Relaxed structures from a DFT study of these cases:
- rutile TiO2 with 2 Y for Ti and 1 Mo for Ti in 8 formula units; lowest arrangement found, stress-free
- anatase TiO2 with 2 Y for Ti and 1 Mo for Ti in 8 formula units; lowest arrangement found, stress-free
- α-PbO2-type TiO2 with 2 Y for Ti and 1 Mo for Ti in 8 formula units; lowest arrangement found, stress-free

They can include metastable forms, forms that only their symmetry keeps from distorting, and reference structures, such as a clean host or a free molecule. Many lattices were held, and may come from another functional. Learned potentials proposed many of the starting structures, and made any amorphous part.

A crystal, started in the rutile structure (MoTi5Y2O16), loosely relaxed in PBEsol with the lattice free:
{"group": "Cm", "cell": {"a": 14.391, "b": 6.385, "c": 7.085, "beta": 119.32}, "sites": [["Mo", "2a", 0.495, 0.5, 0.9469], ["O", "2a", 0.1046, 0, 0.8994], ["O", "2a", 0.1238, 0.5, 0.8164], ["O", "2a", 0.1347, 0.5, 0.4765], ["O", "2a", 0.1377, 0, 0.291], ["O", "2a", 0.381, 0.5, 0.0641], ["O", "2a", 0.3811, 0, 0.5667], ["O", "2a", 0.3813, 0, 0.1925], ["O", "2a", 0.3814, 0.5, 0.6917], ["O", "4b", 0.2689, 0.2058, 0.7841], ["O", "4b", 0.27, 0.296, 0.2519], ["O", "4b", 0.4896, 0.294, 0.4758], ["O", "4b", 0.4901, 0.2087, 0.9999], ["Ti", "2a", 0.0033, 0.5, 0.5271], ["Ti", "2a", 0.2397, 0.5, 0.7664], ["Ti", "2a", 0.2689, 0, 0.2966], ["Ti", "2a", 0.3745, 0, 0.9365], ["Ti", "2a", 0.3797, 0.5, 0.3156], ["Y", "2a", 0.129, 0, 0.5912], ["Y", "2a", 0.1338, 0.5, 0.1609]]}

A crystal, started in the rutile structure (MoTi5Y2O16), relaxed in PBEsol with the lattice free:
{"group": "Imm2", "cell": {"a": 6.432, "b": 12.653, "c": 7.009}, "sites": [["Mo", "2a", 0, 0, 0.5601], ["O", "4c", 0.191, 0, 0.0258], ["O", "4c", 0.2275, 0.5, 0.9736], ["O", "4d", 0, 0.1097, 0.7106], ["O", "4d", 0, 0.141, 0.3187], ["O", "4d", 0, 0.3794, 0.6614], ["O", "4d", 0, 0.3867, 0.2993], ["O", "8e", 0.2036, 0.2268, 0.0003], ["Ti", "2b", 0, 0.5, 0.5094], ["Ti", "4d", 0, 0.12, 0.0582], ["Ti", "4d", 0, 0.2761, 0.4566], ["Y", "4d", 0, 0.3649, 0.9732]]}

A crystal, started in the rutile structure (MoTi5Y2O16), relaxed in r2SCAN+rVV10 with the lattice free:
{"group": "Imm2", "cell": {"a": 6.43, "b": 12.699, "c": 7.003}, "sites": [["Mo", "2a", 0, 0, 0.5618], ["O", "4c", 0.1911, 0, 0.0256], ["O", "4c", 0.2291, 0.5, 0.9734], ["O", "4d", 0, 0.11, 0.7107], ["O", "4d", 0, 0.1415, 0.3178], ["O", "4d", 0, 0.3799, 0.6615], ["O", "4d", 0, 0.3866, 0.2994], ["O", "8e", 0.204, 0.2268, 0.0003], ["Ti", "2b", 0, 0.5, 0.5088], ["Ti", "4d", 0, 0.12, 0.0577], ["Ti", "4d", 0, 0.2762, 0.4572], ["Y", "4d", 0, 0.3649, 0.9733]]}

A crystal, started in the rutile structure (MoTi5Y2O16), relaxed in LDA with the lattice free:
{"group": "Imm2", "cell": {"a": 6.395, "b": 12.529, "c": 6.907}, "sites": [["Mo", "2a", 0, 0, 0.5585], ["O", "4c", 0.1916, 0, 0.0236], ["O", "4c", 0.2267, 0.5, 0.9738], ["O", "4d", 0, 0.1106, 0.7124], ["O", "4d", 0, 0.1385, 0.3201], ["O", "4d", 0, 0.379, 0.6615], ["O", "4d", 0, 0.3863, 0.2993], ["O", "8e", 0.204, 0.2267, 0.0008], ["Ti", "2b", 0, 0.5, 0.5074], ["Ti", "4d", 0, 0.1196, 0.0551], ["Ti", "4d", 0, 0.2745, 0.4581], ["Y", "4d", 0, 0.365, 0.9741]]}

A crystal, started in the columbite structure (MoTi5Y2O16), loosely relaxed in PBEsol with the lattice free:
{"group": "C2", "cell": {"a": 9.391, "b": 11.138, "c": 5.07, "beta": 93.96}, "sites": [["Mo", "2a", 0, 0.917, 0], ["O", "4c", 0.1086, 0.9405, 0.3255], ["O", "4c", 0.1129, 0.5594, 0.8346], ["O", "4c", 0.1224, 0.0509, 0.8605], ["O", "4c", 0.1226, 0.8126, 0.8567], ["O", "4c", 0.1268, 0.4484, 0.3611], ["O", "4c", 0.1282, 0.6874, 0.3472], ["O", "4c", 0.1409, 0.2818, 0.7403], ["O", "4c", 0.1491, 0.2184, 0.24], ["Ti", "2b", 0, 0.5837, 0.5], ["Ti", "4c", 0.2342, 0.6566, 0.0321], ["Ti", "4c", 0.2489, 0.8335, 0.5235], ["Y", "2a", 0, 0.3821, 0], ["Y", "2b", 0, 0.1231, 0.5]]}

A crystal, started in the columbite structure (1 Mo, 16 O, 5 Ti and 2 Y atoms), relaxed in PBEsol with the lattice free:
24
Lattice="0.1556 -0.0068 5.057 4.7064 5.5618 0.1361 -4.6903 5.5483 -0.1516" pbc="T T T"
O 1.363 8.671 0.104
O -1.023 4.913 0.366
O -1.162 2.089 0.484
O 3.576 4.985 0.636
Ti 2.25 3.824 1.204
Y 0.109 6.897 1.223
Ti -2.16 3.775 1.346
Ti -0.127 0.824 1.354
O -3.452 4.995 1.829
O 1.3 2.099 2.126
O 1.134 4.909 2.12
O -1.252 8.691 2.386
O 1.44 7.997 2.631
O -1.095 3.492 2.99
O -1.121 6.134 3.002
O 3.755 6.204 3.092
Mo -2.375 7.316 3.53
Y 0.159 9.729 3.745
Ti 0.134 4.597 3.838
Ti 2.554 7.389 4.033
O 1.328 6.111 4.505
O -3.447 6.242 4.465
O 1.38 3.415 4.574
O -1.181 7.952 4.882

A crystal, started in the columbite structure (1 Mo, 16 O, 5 Ti and 2 Y atoms), loosely relaxed in r2SCAN+rVV10 with the lattice free:
24
Lattice="0.1509 -0.0076 5.0686 4.7058 5.5666 0.1312 -4.6942 5.5569 -0.1483" pbc="T T T"
O 1.368 8.686 0.098
O -1.029 4.922 0.363
O -1.158 2.094 0.487
O 3.569 4.991 0.634
Ti 2.245 3.827 1.209
Y 0.106 6.902 1.224
Ti -2.163 3.785 1.348
Ti -0.13 0.827 1.356
O -3.45 5.006 1.841
O 1.293 2.102 2.134
O 1.134 4.914 2.126
O -1.263 8.701 2.39
O 1.442 8.002 2.633
O -1.094 3.495 3
O -1.134 6.142 3.005
O 3.747 6.21 3.09
Mo -2.385 7.314 3.541
Ti 0.134 4.601 3.847
Y 0.149 9.745 3.754
Ti 2.553 7.396 4.033
O 1.326 6.118 4.513
O -3.453 6.248 4.482
O 1.368 3.417 4.586
O -1.198 7.956 4.889

A crystal, started in the columbite structure (1 Mo, 16 O, 5 Ti and 2 Y atoms), loosely relaxed in LDA with the lattice free:
24
Lattice="0.1592 -0.0056 5.0162 4.6686 5.4952 0.1408 -4.6532 5.4823 -0.1536" pbc="T T T"
O 1.347 8.564 0.118
O -1.014 4.869 0.369
O -1.147 2.081 0.476
O 3.541 4.931 0.634
Ti 2.224 3.773 1.186
Y 0.109 6.82 1.217
Ti -0.111 0.806 1.341
Ti -2.132 3.721 1.338
O -3.422 4.949 1.81
O 1.283 2.086 2.098
O 1.121 4.858 2.105
O -1.24 8.578 2.358
O 1.428 7.909 2.623
O -1.082 3.436 2.97
O -1.106 6.048 2.984
O 3.728 6.119 3.077
Mo -2.36 7.231 3.496
Y 0.161 9.613 3.719
Ti 0.138 4.564 3.808
Ti 2.557 7.309 4.008
O -3.428 6.154 4.429
O 1.369 3.363 4.536
O 1.325 6.03 4.469
O -1.166 7.861 4.838
